Relaxed structures from a DFT study of Si substituting for Mo at the Σ9 (114)[1-10] symmetric tilt grain boundary in bcc Mo; one Si atom per 0.21 nm² of boundary, pulled along its normal at 0 K with the lateral lattice held, 36-site bicrystal 4.5 Å across at its narrowest with boundaries 14 Å apart

They can include metastable forms, forms that only their symmetry keeps from distorting, and reference structures, such as a clean host or a free molecule. Many lattices were held, and may come from another functional. Learned potentials proposed many of the starting structures, and made any amorphous part.

A periodic cell (34 Mo and 2 Si atoms), relaxed in r2SCAN with the lattice held, which leaves a tensile stress of 7.9 GPa along z:
36
Lattice="4.4621 0 0 -2.2311 4.7328 0 0 0 27.332" pbc="T T T"
Mo 1.111 0.915 0.106
Si 1.111 3.572 0.107
Mo -1.12 3.112 1.416
Mo 3.342 0.526 2.024
Mo 1.111 2.605 2.786
Mo 1.112 0.004 3.524
Mo 3.344 2.068 4.327
Mo 1.112 4.191 5.039
Mo 1.113 1.566 5.798
Mo -1.118 3.684 6.537
Mo 3.344 1.051 7.341
Mo 1.112 3.168 8.081
Mo 1.113 0.543 8.839
Mo -1.118 2.666 9.552
Mo 1.113 4.731 10.355
Mo 1.114 2.13 11.093
Mo -1.117 4.209 11.854
Mo 3.344 1.623 12.463
Si 1.114 1.162 13.772
Mo 1.115 3.818 13.773
Mo 3.344 1.622 15.082
Mo -1.117 4.208 15.69
Mo 1.113 2.129 16.452
Mo 1.112 4.73 17.19
Mo -1.119 2.665 17.993
Mo 1.112 0.543 18.705
Mo 1.111 3.168 19.464
Mo 3.343 1.05 20.204
Mo -1.119 3.683 21.008
Mo 1.113 1.565 21.747
Mo 1.112 4.191 22.506
Mo 3.343 2.068 23.218
Mo 1.112 0.003 24.021
Mo 1.111 2.604 24.759
Mo 3.341 0.525 25.521
Mo -1.12 3.111 26.129

A periodic cell (34 Mo and 2 Si atoms), relaxed in r2SCAN with the lattice held, which leaves a tensile stress of 16.1 GPa along z:
36
Lattice="4.4621 0 0 -2.2311 4.7328 0 0 0 28.152" pbc="T T T"
Si 1.111 3.589 0.084
Mo 1.111 0.896 0.385
Mo -1.119 3.107 1.465
Mo 3.344 0.5 2.123
Mo 1.112 2.591 2.868
Mo -1.118 4.698 3.664
Mo 3.345 2.059 4.467
Mo 1.113 4.184 5.192
Mo 1.114 1.564 5.96
Mo -1.117 3.678 6.734
Mo 3.344 1.05 7.551
Mo 1.113 3.172 8.299
Mo 1.113 0.558 9.065
Mo -1.118 2.684 9.816
Mo 3.344 0.021 10.629
Mo 1.113 2.155 11.388
Mo -1.117 4.237 12.108
Mo 3.345 1.643 12.798
Si 1.114 1.137 14.16
Mo 1.115 3.831 14.449
Mo 3.344 1.619 15.539
Mo -1.119 4.226 16.198
Mo 1.113 2.135 16.943
Mo 3.343 0.027 17.737
Mo -1.12 2.667 18.541
Mo 1.111 0.542 19.267
Mo 1.111 3.162 20.034
Mo 3.342 1.048 20.807
Mo -1.119 3.676 21.625
Mo 1.111 1.554 22.373
Mo 1.112 4.167 23.138
Mo 3.343 2.041 23.89
Mo -1.119 4.704 24.703
Mo 1.112 2.571 25.463
Mo 3.342 0.488 26.181
Mo -1.12 3.084 26.872

A periodic cell (34 Mo and 2 Si atoms), relaxed in r2SCAN with the lattice held, which leaves a tensile stress of 21.7 GPa along z:
36
Lattice="4.4621 0 0 -2.2311 4.7328 0 0 0 28.9719" pbc="T T T"
Si 1.114 3.588 0.069
Mo 1.111 0.864 0.592
Mo -1.116 3.077 1.533
Mo 3.347 0.456 2.235
Mo 1.115 2.557 2.98
Mo -1.116 4.651 3.809
Mo 3.347 2.034 4.61
Mo 1.115 4.161 5.355
Mo 1.115 1.547 6.131
Mo -1.117 3.661 6.927
Mo 3.344 1.038 7.749
Mo 1.114 3.162 8.515
Mo 1.113 0.559 9.284
Mo -1.119 2.693 10.063
Mo 3.344 0.04 10.888
Mo 1.112 2.175 11.677
Mo -1.117 4.264 12.365
Mo 3.345 1.651 13.112
Si 1.114 1.149 14.555
Mo 1.117 3.875 15.075
Mo 3.345 1.662 16.018
Mo -1.119 4.282 16.721
Mo 1.113 2.181 17.465
Mo 3.344 0.086 18.294
Mo -1.119 2.704 19.096
Mo 1.113 0.577 19.84
Mo 1.113 3.19 20.616
Mo 3.345 1.076 21.412
Mo -1.116 3.7 22.234
Mo 1.114 1.575 23
Mo 1.115 4.179 23.769
Mo 3.347 2.044 24.549
Mo -1.116 4.698 25.374
Mo 1.115 2.563 26.162
Mo 3.345 0.473 26.85
Mo -1.117 3.087 27.597

A periodic cell (34 Mo and 2 Si atoms), relaxed in r2SCAN with the lattice held, which leaves a tensile stress of 25.7 GPa along z:
36
Lattice="4.4621 0 0 -2.2311 4.7328 0 0 0 29.7919" pbc="T T T"
Si 1.116 3.568 0.062
Mo 1.112 0.819 0.774
Mo -1.114 3.038 1.626
Mo 3.349 0.405 2.351
Mo 1.117 2.512 3.115
Mo -1.114 4.601 3.957
Mo 3.349 1.999 4.762
Mo 1.117 4.13 5.523
Mo 1.117 1.522 6.309
Mo -1.115 3.638 7.115
Mo 3.346 1.017 7.946
Mo 1.116 3.145 8.724
Mo 1.115 0.546 9.502
Mo -1.117 2.689 10.295
Mo 3.346 0.038 11.143
Mo 1.115 2.178 11.93
Mo -1.116 4.269 12.628
Mo 3.346 1.677 13.396
Si 1.115 1.172 14.959
Mo 1.12 3.921 15.673
Mo 3.346 1.702 16.524
Mo -1.118 4.335 17.249
Mo 1.114 2.227 18.012
Mo 3.345 0.139 18.855
Mo -1.118 2.741 19.66
Mo 1.114 0.61 20.42
Mo 1.115 3.218 21.206
Mo 3.346 1.102 22.014
Mo -1.115 3.723 22.844
Mo 1.116 1.595 23.621
Mo 1.117 4.193 24.4
Mo 3.348 2.051 25.193
Mo -1.114 4.702 26.04
Mo 1.117 2.562 26.827
Mo 3.347 0.471 27.525
Mo -1.114 3.064 28.294

A periodic cell (34 Mo and 2 Si atoms), relaxed in r2SCAN with the lattice held, which leaves a tensile stress of 26.5 GPa along z:
36
Lattice="4.4621 0 0 -2.2311 4.7328 0 0 0 30.2019" pbc="T T T"
Si 1.12 3.562 0.073
Mo 1.119 0.822 0.889
Mo -1.109 3.036 1.692
Mo 3.354 0.398 2.421
Mo 1.122 2.504 3.193
Mo -1.109 4.592 4.037
Mo 3.354 1.997 4.841
Mo 1.122 4.129 5.608
Mo 1.121 1.522 6.396
Mo -1.11 3.639 7.205
Mo 3.351 1.018 8.036
Mo 1.12 3.147 8.816
Mo 1.119 0.549 9.599
Mo -1.112 2.694 10.392
Mo 3.351 0.043 11.25
Mo 1.12 2.184 12.026
Mo -1.111 4.269 12.732
Mo 3.35 1.704 13.502
Si 1.12 1.184 15.177
Mo 1.121 3.922 15.995
Mo 3.349 1.71 16.796
Mo -1.114 4.348 17.526
Mo 1.118 2.241 18.297
Mo 3.349 0.154 19.141
Mo -1.114 2.75 19.945
Mo 1.119 0.617 20.713
Mo 1.119 3.224 21.5
Mo 3.35 1.107 22.309
Mo -1.111 3.728 23.14
Mo 1.121 1.599 23.921
Mo 1.121 4.197 24.703
Mo 3.352 2.052 25.496
Mo -1.11 4.704 26.354
Mo 1.122 2.562 27.131
Mo 3.352 0.478 27.836
Mo -1.109 3.043 28.606

A periodic cell (34 Mo and 2 Si atoms), relaxed in r2SCAN with the lattice held, which leaves a tensile stress of 25.8 GPa along z:
36
Lattice="4.4621 0 0 -2.2311 4.7328 0 0 0 30.4069" pbc="T T T"
Si 1.119 3.554 0.139
Mo 1.121 0.856 0.979
Mo -1.112 3.048 1.743
Mo 3.35 0.411 2.478
Mo 1.119 2.511 3.241
Mo -1.112 4.598 4.088
Mo 3.351 2.006 4.887
Mo 1.119 4.136 5.657
Mo 1.118 1.531 6.44
Mo -1.114 3.645 7.248
Mo 3.347 1.025 8.073
Mo 1.116 3.151 8.856
Mo 1.116 0.554 9.636
Mo -1.115 2.698 10.426
Mo 3.347 0.045 11.287
Mo 1.116 2.183 12.054
Mo -1.115 4.254 12.756
Mo 3.345 1.723 13.524
Si 1.119 1.183 15.342
Mo 1.122 3.882 16.182
Mo 3.349 1.69 16.948
Mo -1.114 4.327 17.681
Mo 1.118 2.227 18.445
Mo 3.348 0.14 19.291
Mo -1.114 2.732 20.091
Mo 1.117 0.601 20.86
Mo 1.118 3.207 21.644
Mo 3.35 1.092 22.451
Mo -1.112 3.713 23.278
Mo 1.119 1.586 24.059
Mo 1.12 4.184 24.84
Mo 3.351 2.04 25.63
Mo -1.112 4.693 26.492
Mo 1.119 2.554 27.258
Mo 3.35 0.483 27.96
Mo -1.11 3.014 28.728

A periodic cell (34 Mo and 2 Si atoms), relaxed in PBEsol with the lattice held, which leaves a tensile stress of 7.4 GPa along z:
36
Lattice="4.4291 0 0 -2.2146 4.6978 0 0 0 27.1301" pbc="T T T"
Mo 1.105 0.919 0.099
Si 1.106 3.551 0.097
Mo -1.108 3.09 1.4
Mo 3.321 0.519 2.011
Mo 1.107 2.574 2.757
Mo -1.107 4.692 3.497
Mo 3.323 2.049 4.287
Mo 1.108 4.156 4.996
Mo 1.109 1.552 5.747
Mo -1.106 3.653 6.483
Mo 3.322 1.038 7.276
Mo 1.107 3.139 8.012
Mo 1.108 0.535 8.763
Mo -1.107 2.642 9.473
Mo 1.107 4.696 10.262
Mo 1.108 2.117 11.002
Mo -1.105 4.172 11.748
Mo 3.322 1.601 12.358
Si 1.107 1.14 13.662
Mo 1.111 3.772 13.664
Mo 3.321 1.601 14.965
Mo -1.107 4.172 15.575
Mo 1.107 2.117 16.322
Mo 1.106 4.696 17.062
Mo -1.109 2.642 17.851
Mo 1.107 0.534 18.561
Mo 1.106 3.139 19.311
Mo 3.321 1.038 20.048
Mo -1.108 3.652 20.841
Mo 1.107 1.552 21.577
Mo 1.106 4.156 22.328
Mo 3.322 2.049 23.038
Mo -1.108 4.692 23.827
Mo 1.106 2.574 24.567
Mo 3.32 0.519 25.313
Mo -1.108 3.089 25.924

A periodic cell (34 Mo and 2 Si atoms), relaxed in PBEsol with the lattice held, which leaves a tensile stress of 16.0 GPa along z:
36
Lattice="4.4291 0 0 -2.2146 4.6978 0 0 0 27.944" pbc="T T T"
Si 1.098 3.584 0.112
Mo -1.115 3.072 1.466
Mo 3.313 0.49 2.155
Mo 1.099 2.542 2.861
Mo -1.115 4.66 3.632
Mo 3.314 2.026 4.43
Mo 1.099 4.14 5.17
Mo 1.099 1.547 5.932
Mo -1.115 3.65 6.68
Mo 3.312 1.039 7.494
Mo 1.098 3.142 8.242
Mo 1.098 0.549 9.004
Mo -1.117 2.663 9.744
Mo 3.313 0.029 10.542
Mo 1.099 2.148 11.312
Mo -1.115 4.2 12.02
Mo 3.314 1.618 12.708
Si 1.1 1.11 14.061
Mo 1.099 3.787 14.326
Mo 3.314 1.609 15.43
Mo -1.115 4.191 16.097
Mo 1.099 2.117 16.832
Mo 3.313 0.023 17.612
Mo -1.117 2.645 18.406
Mo 1.099 0.541 19.135
Mo 1.099 3.143 19.894
Mo 3.314 1.044 20.658
Mo -1.115 3.653 21.458
Mo 1.101 1.554 22.223
Mo 1.1 4.156 22.981
Mo 3.316 2.051 23.71
Mo -1.114 4.673 24.504
Mo 1.1 2.579 25.285
Mo 3.314 0.505 26.02
Mo -1.115 3.086 26.687
Mo 1.099 0.907 27.787

A periodic cell (34 Mo and 2 Si atoms), relaxed in PBEsol with the lattice held, which leaves a tensile stress of 22.1 GPa along z:
36
Lattice="4.4291 0 0 -2.2146 4.6978 0 0 0 28.7579" pbc="T T T"
Si 1.097 3.592 0.121
Mo -1.116 3.064 1.549
Mo 3.313 0.464 2.289
Mo 1.099 2.521 2.976
Mo -1.115 4.639 3.773
Mo 3.315 2.011 4.584
Mo 1.1 4.13 5.351
Mo 1.1 1.544 6.118
Mo -1.115 3.648 6.881
Mo 3.313 1.036 7.708
Mo 1.099 3.14 8.471
Mo 1.099 0.554 9.239
Mo -1.116 2.673 10.005
Mo 3.314 0.045 10.817
Mo 1.1 2.163 11.614
Mo -1.114 4.221 12.3
Mo 3.314 1.62 13.041
Si 1.102 1.093 14.469
Mo 1.102 3.811 14.94
Mo 3.316 1.627 15.913
Mo -1.114 4.219 16.627
Mo 1.1 2.133 17.365
Mo 3.314 0.051 18.172
Mo -1.117 2.654 18.969
Mo 1.099 0.546 19.718
Mo 1.099 3.141 20.486
Mo 3.314 1.043 21.274
Mo -1.116 3.644 22.075
Mo 1.099 1.546 22.863
Mo 1.1 4.141 23.631
Mo 3.315 2.033 24.38
Mo -1.116 4.636 25.177
Mo 1.098 2.554 25.984
Mo 3.313 0.468 26.722
Mo -1.117 3.059 27.435
Mo 1.097 0.876 28.412

A periodic cell (34 Mo and 2 Si atoms), relaxed in PBEsol with the lattice held, which leaves a tensile stress of 26.5 GPa along z:
36
Lattice="4.4291 0 0 -2.2146 4.6978 0 0 0 29.5718" pbc="T T T"
Si 1.097 3.58 0.121
Mo -1.116 3.038 1.654
Mo 3.313 0.441 2.413
Mo 1.099 2.51 3.119
Mo -1.116 4.631 3.911
Mo 3.314 2 4.747
Mo 1.099 4.124 5.528
Mo 1.099 1.541 6.305
Mo -1.116 3.648 7.076
Mo 3.312 1.033 7.918
Mo 1.098 3.139 8.69
Mo 1.097 0.556 9.466
Mo -1.118 2.68 10.247
Mo 3.312 0.049 11.082
Mo 1.098 2.169 11.875
Mo -1.116 4.239 12.581
Mo 3.312 1.642 13.341
Si 1.099 1.099 14.874
Mo 1.097 3.845 15.528
Mo 3.313 1.654 16.412
Mo -1.117 4.254 17.149
Mo 1.098 2.16 17.909
Mo 3.311 0.082 18.731
Mo -1.119 2.667 19.531
Mo 1.097 0.553 20.298
Mo 1.098 3.143 21.078
Mo 3.313 1.043 21.882
Mo -1.116 3.635 22.684
Mo 1.099 1.535 23.489
Mo 1.099 4.124 24.269
Mo 3.315 2.01 25.036
Mo -1.115 4.595 25.836
Mo 1.098 2.517 26.657
Mo 3.313 0.423 27.417
Mo -1.118 3.024 28.155
Mo 1.095 0.833 29.039

A periodic cell (34 Mo and 2 Si atoms), relaxed in PBEsol with the lattice held, which leaves a tensile stress of 27.6 GPa along z:
36
Lattice="4.4291 0 0 -2.2146 4.6978 0 0 0 30.3857" pbc="T T T"
Si 1.098 3.588 0.061
Mo -1.113 2.985 1.842
Mo 3.315 0.44 2.585
Mo 1.1 2.504 3.325
Mo -1.114 4.628 4.08
Mo 3.316 1.993 4.947
Mo 1.101 4.122 5.723
Mo 1.101 1.539 6.506
Mo -1.114 3.648 7.274
Mo 3.315 1.031 8.127
Mo 1.1 3.14 8.894
Mo 1.1 0.557 9.678
Mo -1.115 2.687 10.453
Mo 3.314 0.051 11.32
Mo 1.1 2.175 12.075
Mo -1.114 4.239 12.815
Mo 3.314 1.695 13.557
Si 1.101 1.093 15.341
Mo 1.096 3.818 16.214
Mo 3.314 1.647 16.985
Mo -1.116 4.26 17.73
Mo 1.099 2.172 18.504
Mo 3.312 0.098 19.332
Mo -1.117 2.67 20.124
Mo 1.098 0.556 20.903
Mo 1.099 3.142 21.687
Mo 3.315 1.045 22.499
Mo -1.115 3.636 23.291
Mo 1.1 1.539 24.103
Mo 1.102 4.126 24.887
Mo 3.317 2.011 25.666
Mo -1.112 4.584 26.458
Mo 1.101 2.51 27.286
Mo 3.315 0.422 28.059
Mo -1.115 3.035 28.805
Mo 1.104 0.865 29.576

A periodic cell (34 Mo and 2 Si atoms), relaxed in RPBE with the lattice held, which leaves a tensile stress of 6.7 GPa along z:
36
Lattice="4.4933 0 0 -2.2466 4.7659 0 0 0 27.5231" pbc="T T T"
Mo 1.122 0.929 0.102
Si 1.121 3.599 0.102
Mo -1.125 3.134 1.424
Mo 3.367 0.526 2.043
Mo 1.121 2.615 2.801
Mo -1.124 4.762 3.548
Mo 3.369 2.076 4.354
Mo 1.122 4.214 5.072
Mo 1.123 1.571 5.833
Mo -1.124 3.703 6.579
Mo 3.369 1.051 7.387
Mo 1.122 3.182 8.133
Mo 1.122 0.54 8.894
Mo -1.125 2.678 9.612
Mo 1.122 4.758 10.418
Mo 1.123 2.139 11.166
Mo -1.123 4.229 11.923
Mo 3.37 1.621 12.543
Si 1.123 1.155 13.864
Mo 1.123 3.824 13.865
Mo 3.369 1.62 15.185
Mo -1.123 4.228 15.805
Mo 1.123 2.138 16.562
Mo 1.122 4.757 17.31
Mo -1.125 2.677 18.115
Mo 1.122 0.539 18.833
Mo 1.121 3.182 19.595
Mo 3.368 1.05 20.34
Mo -1.125 3.702 21.149
Mo 1.122 1.57 21.894
Mo 1.121 4.213 22.656
Mo 3.369 2.075 23.373
Mo -1.125 4.761 24.179
Mo 1.121 2.614 24.927
Mo 3.367 0.524 25.684
Mo -1.125 3.132 26.304

A periodic cell (34 Mo and 2 Si atoms), relaxed in RPBE with the lattice held, which leaves a tensile stress of 14.0 GPa along z:
36
Lattice="4.4933 0 0 -2.2466 4.7659 0 0 0 28.3488" pbc="T T T"
Si 1.118 3.628 0.12
Mo -1.128 3.114 1.496
Mo 3.365 0.495 2.199
Mo 1.119 2.58 2.906
Mo -1.127 4.73 3.684
Mo 3.367 2.052 4.501
Mo 1.12 4.198 5.252
Mo 1.12 1.569 6.023
Mo -1.127 3.702 6.777
Mo 3.366 1.052 7.608
Mo 1.119 3.184 8.363
Mo 1.119 0.555 9.133
Mo -1.127 2.702 9.884
Mo 3.366 0.024 10.702
Mo 1.12 2.173 11.48
Mo -1.126 4.258 12.187
Mo 3.367 1.64 12.89
Si 1.122 1.123 14.266
Mo 1.122 3.834 14.592
Mo 3.367 1.617 15.659
Mo -1.126 4.243 16.334
Mo 1.12 2.136 17.078
Mo 3.366 0.017 17.877
Mo -1.128 2.675 18.679
Mo 1.119 0.54 19.417
Mo 1.119 3.179 20.185
Mo 3.366 1.051 20.963
Mo -1.127 3.697 21.771
Mo 1.12 1.569 22.549
Mo 1.12 4.208 23.317
Mo 3.367 2.073 24.055
Mo -1.127 4.732 24.857
Mo 1.119 2.613 25.656
Mo 3.365 0.505 26.399
Mo -1.128 3.133 27.075
Mo 1.118 0.915 28.143

A periodic cell (34 Mo and 2 Si atoms), relaxed in RPBE with the lattice held, which leaves a tensile stress of 19.5 GPa along z:
36
Lattice="4.4933 0 0 -2.2466 4.7659 0 0 0 29.1745" pbc="T T T"
Si 1.123 3.631 0.124
Mo -1.122 3.099 1.579
Mo 3.371 0.468 2.33
Mo 1.124 2.557 3.02
Mo -1.122 4.706 3.82
Mo 3.372 2.033 4.655
Mo 1.125 4.185 5.431
Mo 1.125 1.562 6.206
Mo -1.122 3.696 6.976
Mo 3.37 1.045 7.822
Mo 1.124 3.18 8.592
Mo 1.123 0.556 9.366
Mo -1.124 2.709 10.142
Mo 3.37 0.035 10.977
Mo 1.123 2.184 11.777
Mo -1.123 4.274 12.467
Mo 3.37 1.643 13.218
Si 1.125 1.114 14.675
Mo 1.125 3.862 15.2
Mo 3.371 1.638 16.149
Mo -1.123 4.278 16.868
Mo 1.123 2.16 17.615
Mo 3.369 0.052 18.442
Mo -1.125 2.69 19.245
Mo 1.123 0.552 20.004
Mo 1.123 3.184 20.783
Mo 3.37 1.056 21.584
Mo -1.123 3.692 22.392
Mo 1.124 1.564 23.193
Mo 1.124 4.196 23.972
Mo 3.372 2.057 24.731
Mo -1.122 4.695 25.534
Mo 1.124 2.587 26.36
Mo 3.37 0.469 27.108
Mo -1.124 3.108 27.825
Mo 1.122 0.885 28.778

A periodic cell (34 Mo and 2 Si atoms), relaxed in RPBE with the lattice held, which leaves a tensile stress of 23.1 GPa along z:
36
Lattice="4.4933 0 0 -2.2466 4.7659 0 0 0 30.0002" pbc="T T T"
Si 1.121 3.626 0.125
Mo -1.125 3.073 1.701
Mo 3.369 0.456 2.466
Mo 1.123 2.551 3.177
Mo -1.124 4.704 3.967
Mo 3.37 2.027 4.831
Mo 1.123 4.186 5.616
Mo 1.122 1.564 6.402
Mo -1.124 3.703 7.177
Mo 3.368 1.047 8.04
Mo 1.122 3.185 8.816
Mo 1.121 0.564 9.601
Mo -1.126 2.723 10.386
Mo 3.368 0.045 11.251
Mo 1.121 2.198 12.039
Mo -1.125 4.292 12.751
Mo 3.369 1.676 13.516
Si 1.122 1.12 15.095
Mo 1.122 3.89 15.812
Mo 3.368 1.662 16.671
Mo -1.126 4.313 17.41
Mo 1.121 2.189 18.178
Mo 3.367 0.086 19.02
Mo -1.127 2.705 19.822
Mo 1.12 0.561 20.6
Mo 1.121 3.187 21.391
Mo 3.368 1.058 22.208
Mo -1.125 3.686 23.014
Mo 1.122 1.557 23.831
Mo 1.123 4.184 24.622
Mo 3.371 2.04 25.399
Mo -1.123 4.659 26.202
Mo 1.123 2.557 27.043
Mo 3.37 0.433 27.811
Mo -1.124 3.084 28.551
Mo 1.123 0.856 29.411

A periodic cell (34 Mo and 2 Si atoms), relaxed in RPBE with the lattice held, which leaves a tensile stress of 23.9 GPa along z:
36
Lattice="4.4933 0 0 -2.2466 4.7659 0 0 0 30.413" pbc="T T T"
Si 1.121 3.631 0.104
Mo -1.125 3.05 1.784
Mo 3.368 0.46 2.543
Mo 1.122 2.55 3.272
Mo -1.125 4.707 4.043
Mo 3.369 2.027 4.924
Mo 1.122 4.189 5.708
Mo 1.122 1.568 6.496
Mo -1.125 3.708 7.271
Mo 3.368 1.05 8.141
Mo 1.121 3.19 8.915
Mo 1.121 0.569 9.703
Mo -1.126 2.731 10.487
Mo 3.368 0.051 11.369
Mo 1.122 2.207 12.138
Mo -1.125 4.296 12.869
Mo 3.368 1.709 13.627
Si 1.123 1.121 15.325
Mo 1.12 3.881 16.154
Mo 3.369 1.661 16.958
Mo -1.125 4.32 17.703
Mo 1.122 2.199 18.478
Mo 3.368 0.099 19.323
Mo -1.126 2.71 20.123
Mo 1.121 0.566 20.908
Mo 1.123 3.19 21.701
Mo 3.37 1.062 22.522
Mo -1.124 3.69 23.324
Mo 1.123 1.561 24.146
Mo 1.124 4.186 24.94
Mo 3.371 2.041 25.725
Mo -1.122 4.653 26.523
Mo 1.123 2.553 27.369
Mo 3.37 0.432 28.144
Mo -1.124 3.09 28.889
Mo 1.124 0.869 29.698
